Relaxed structures: Cmcm ScGe(111) on Im-3m W(110)

1 cell of ScGe(111) on 4 of W(110), with [10-1] along [1-1-1]; the film is strained by +2.8% and −4.2% in the plane and +0.7% along its normal. The learned potential PET-MAD placed the film on the substrate, for up to three pairs of terminations. DFT then relaxed up to 6 Å on each side of the interface, with the rest of the substrate held and the rest of the film rigid, and the same atoms of each slab alone.

The interface (10 Ge, 10 Sc and 24 W atoms), relaxed in r2SCAN+rVV10:
44
Lattice="5.4713 0 0 -1.8238 5.1584 0 0 0 38.4" pbc="T T F"
W 0.913 1.292 6.858
W 3.648 1.292 6.858
W 0.001 3.872 6.858
W 2.737 3.872 6.858
W 0.001 0.001 9.009
W 2.737 0.001 9.009
W -0.911 2.58 9.009
W 1.825 2.58 9.009
W 0.912 1.29 11.237
W 3.648 1.29 11.237
W 0 3.869 11.237
W 2.736 3.869 11.237
W -0.91 2.577 13.476
W 1.825 2.577 13.476
W -1.822 5.157 13.475
W 0.913 5.157 13.475
W 0.913 1.284 15.724
W 3.651 1.288 15.703
W 0.002 3.864 15.7
W 2.738 3.867 15.724
W -0.905 2.574 17.892
W 0.911 5.155 17.875
W 1.838 2.593 17.987
W 3.646 5.136 17.995
Ge 3.616 1.282 19.962
Ge 0.078 3.855 19.981
Sc 0.901 1.31 20.346
Sc 2.815 3.865 20.667
Ge 0.517 0.602 22.798
Sc 3.249 1.11 22.818
Sc 0.148 3.332 23.299
Ge 2.857 3.72 23.481
Ge 3.275 0 25.348
Sc 0.532 0.442 25.466
Sc 3.028 2.618 26.11
Ge 0.281 3.06 26.229
Ge -1.044 4.487 28.005
Sc 1.679 4.919 28.14
Sc 0.521 1.947 28.77
Ge 3.229 2.413 28.84
Sc -0.815 4.276 30.749
Ge 1.92 3.721 30.835
Sc 3.413 1.292 31.307
Ge 0.599 1.758 31.611

The strained slab of Cmcm ScGe(111) alone (10 Ge and 10 Sc atoms), relaxed in r2SCAN+rVV10:
20
Lattice="5.4713 0 0 -1.8238 5.1584 0 0 0 25.6" pbc="T T F"
Ge 3.091 1.221 6.951
Sc 0.283 1.685 7.266
Ge -0.069 4.413 7.672
Sc 2.671 3.877 7.843
Ge 0.424 0.611 9.739
Sc 3.128 1.064 9.797
Sc 0.147 3.258 10.424
Ge 2.865 3.688 10.583
Ge 1.512 5.103 12.358
Sc 0.593 0.387 12.476
Sc 3.089 2.563 13.12
Ge 0.343 3.005 13.239
Ge -0.982 4.431 15.015
Sc 1.74 4.864 15.15
Sc 0.582 1.892 15.78
Ge 3.291 2.358 15.85
Ge 1.981 3.666 17.845
Sc -0.753 4.221 17.759
Sc 3.474 1.237 18.317
Ge 0.66 1.703 18.621
